Relaxed structures: I4/mmm CsAuCl3(100) on R3m GeTe(11-20)

1 cell of CsAuCl3(100) on 3 of GeTe(11-20), with [010] along [1-100]; the film is strained by −0.3% and −1.3% in the plane and +0.9% along its normal. The learned potential PET-MAD placed the film on the substrate, for up to three pairs of terminations. DFT then relaxed up to 6 Å on each side of the interface, with the rest of the substrate held and the rest of the film rigid, and the same atoms of each slab alone.

The interface (14 Au, 42 Cl, 14 Cs, 33 Ge and 33 Te atoms), relaxed in r2SCAN+rVV10:
136
Lattice="-4.0385 6.0019 0 -8.92 -6.0019 0 0 0 61.44" pbc="T T F"
Te -9.135 -3.241 6.568
Te -8.854 2.761 6.568
Te -4.534 2.761 6.568
Ge -8.939 0.068 6.838
Ge -4.619 0.068 6.838
Ge -0.3 0.068 6.838
Ge -6.84 -3.065 8.448
Ge -6.559 2.937 8.448
Ge -2.24 2.937 8.448
Te -11.156 -0.219 8.642
Te -6.836 -0.219 8.642
Te -2.517 -0.219 8.642
Te -9.098 -3.207 10.835
Te -4.778 -3.207 10.835
Te -4.497 2.795 10.835
Ge -8.726 0.078 10.914
Ge -4.406 0.078 10.914
Ge -0.087 0.078 10.914
Ge -6.639 -3.014 12.898
Te -11.106 -0.207 12.898
Te -6.787 -0.207 12.898
Te -2.467 -0.207 12.898
Ge -6.358 2.988 12.898
Ge -2.038 2.988 12.898
Te -9.087 -3.208 14.987
Te -4.768 -3.208 14.987
Ge -8.658 -0.013 14.987
Ge -4.338 -0.013 14.987
Ge -0.019 -0.013 14.987
Te -4.487 2.794 14.987
Ge -6.639 -3.014 17.075
Te -11.106 -0.207 17.075
Te -6.787 -0.207 17.075
Te -2.467 -0.207 17.075
Ge -6.358 2.988 17.075
Ge -2.038 2.988 17.075
Te -9.087 -3.208 19.163
Te -4.768 -3.208 19.163
Ge -8.658 -0.013 19.163
Ge -4.338 -0.013 19.163
Ge -0.019 -0.013 19.163
Te -4.487 2.794 19.163
Ge -6.639 -3.014 21.252
Te -11.106 -0.207 21.252
Te -6.787 -0.207 21.252
Te -2.467 -0.207 21.252
Ge -6.358 2.988 21.252
Ge -2.038 2.988 21.252
Te -9.072 -3.159 23.312
Te -4.824 -3.176 23.315
Ge -4.353 0.046 23.29
Ge -8.743 0.076 23.316
Te -4.5 2.82 23.309
Ge -8.909 -5.906 23.373
Te -2.419 -0.091 25.315
Te -6.913 -0.097 25.399
Te -11.14 -0.074 25.541
Ge -6.464 3.078 25.565
Ge -6.885 -2.923 25.729
Ge -2.196 3.095 25.673
Ge -4.367 0.221 27.243
Ge -8.761 0.283 27.422
Te -4.494 2.961 27.441
Te -9.111 -3.087 27.59
Te -4.788 -2.988 27.57
Ge -0.121 0.156 27.805
Cl -2.613 0.131 28.816
Cl -6.854 0.534 29.252
Cl -10.721 0.841 30.07
Au -12.574 -0.454 30.431
Au -7.944 2.336 30.36
Cl -5.42 4.268 31.141
Cs -8.346 -1.837 31.28
Cl -4.986 -2.003 31.58
Cs -3.93 1.26 31.561
Cl -7.162 1.224 32.726
Cl -9.509 -4.697 33.02
Cl -11.365 -1.852 33.044
Au -10.44 -3.296 34.681
Cl -7.837 -1.733 34.703
Au -5.952 -0.385 34.665
Cs -10.142 1.179 34.711
Cs -5.822 4.106 34.718
Cl -4.022 0.891 34.857
Cl -9.533 -4.692 36.349
Cl -11.393 -1.94 36.351
Cl -4.917 -1.943 36.71
Cl -7.096 1.31 36.706
Cs -8.241 -1.822 38.378
Au -12.483 -0.315 38.38
Cl -10.559 0.967 38.376
Cs -3.769 1.188 38.376
Au -8.026 2.683 38.378
Cl -5.486 4.401 38.378
Cl -4.914 -1.94 40.047
Cl -7.092 1.31 40.045
Cl -9.537 -4.692 40.401
Cl -11.396 -1.943 40.406
Au -10.467 -3.319 42.074
Cl -7.927 -1.601 42.074
Au -6.004 -0.315 42.076
Cl -4.08 0.967 42.071
Cs -10.249 1.188 42.071
Cs -5.8 4.179 42.073
Cl -9.533 -4.692 43.741
Cl -11.393 -1.94 43.742
Cl -4.917 -1.943 44.101
Cl -7.096 1.31 44.097
Cs -8.241 -1.822 45.769
Au -12.483 -0.315 45.772
Cl -10.559 0.967 45.767
Cs -3.769 1.188 45.767
Au -8.026 2.683 45.77
Cl -5.486 4.401 45.77
Cl -4.914 -1.94 47.438
Cl -7.092 1.31 47.437
Cl -9.537 -4.692 47.793
Cl -11.396 -1.943 47.797
Au -10.467 -3.32 49.47
Cl -7.92 -1.607 49.485
Au -6.006 -0.314 49.506
Cl -4.087 0.97 49.487
Cs -10.255 1.182 49.476
Cs -5.79 4.184 49.478
Cl -9.543 -4.678 51.15
Cl -11.378 -1.954 51.15
Cl -7.124 1.345 51.547
Cl -4.892 -1.971 51.55
Cs -8.155 -1.761 53.1
Cs -3.854 1.133 53.105
Au -8.031 2.685 53.24
Au -12.491 -0.313 53.273
Cl -10.594 0.954 53.311
Cl -5.46 4.409 53.322
Cl -4.94 -1.899 54.823
Cl -7.077 1.268 54.824

The strained slab of I4/mmm CsAuCl3(100) alone (14 Au, 42 Cl and 14 Cs atoms), relaxed in r2SCAN+rVV10:
70
Lattice="-4.0385 6.0019 0 -8.92 -6.0019 0 0 0 40.32" pbc="T T F"
Cl -4.947 -1.9 7.425
Cl -7.108 1.309 7.425
Au -12.507 -0.298 8.981
Cl -10.617 0.976 8.966
Au -8.046 2.706 9.018
Cl -5.478 4.432 8.978
Cs -8.159 -1.73 9.136
Cs -3.894 1.14 9.136
Cl -4.914 -1.951 10.7
Cl -7.141 1.359 10.7
Cl -9.564 -4.662 11.109
Cl -11.404 -1.931 11.111
Cs -10.279 1.2 12.745
Cs -5.806 4.21 12.745
Au -10.481 -3.296 12.773
Cl -7.94 -1.584 12.753
Au -6.024 -0.296 12.758
Cl -4.107 0.993 12.753
Cl -9.552 -4.673 14.436
Cl -11.411 -1.92 14.437
Cl -4.935 -1.923 14.796
Cl -7.114 1.329 14.792
Cs -8.259 -1.803 16.464
Au -12.502 -0.295 16.466
Cl -10.577 0.986 16.462
Cs -3.788 1.208 16.462
Au -8.045 2.703 16.465
Cl -5.504 4.42 16.465
Cl -4.932 -1.921 18.133
Cl -7.111 1.329 18.131
Cl -9.555 -4.673 18.488
Cl -11.415 -1.923 18.492
Au -10.486 -3.299 20.16
Cl -7.945 -1.582 20.16
Au -6.023 -0.295 20.162
Cl -4.098 0.986 20.158
Cs -10.267 1.208 20.158
Cs -5.818 4.199 20.16
Cl -9.552 -4.673 21.827
Cl -11.411 -1.92 21.829
Cl -4.935 -1.923 22.188
Cl -7.114 1.329 22.184
Cs -8.259 -1.803 23.855
Au -12.502 -0.295 23.858
Cl -10.577 0.986 23.854
Cs -3.788 1.208 23.853
Au -8.045 2.703 23.856
Cl -5.504 4.42 23.856
Cl -4.932 -1.921 25.524
Cl -7.111 1.329 25.523
Cl -9.555 -4.673 25.879
Cl -11.415 -1.923 25.884
Au -10.486 -3.301 27.557
Cl -7.939 -1.587 27.572
Au -6.024 -0.295 27.593
Cl -4.105 0.989 27.573
Cs -10.274 1.202 27.563
Cs -5.808 4.203 27.564
Cl -9.561 -4.658 29.236
Cl -11.396 -1.934 29.236
Cl -4.91 -1.952 29.637
Cl -7.143 1.364 29.633
Cs -8.173 -1.741 31.186
Cs -3.873 1.152 31.192
Au -8.049 2.704 31.327
Au -12.509 -0.294 31.359
Cl -10.612 0.974 31.397
Cl -5.478 4.428 31.408
Cl -4.959 -1.879 32.91
Cl -7.095 1.288 32.91
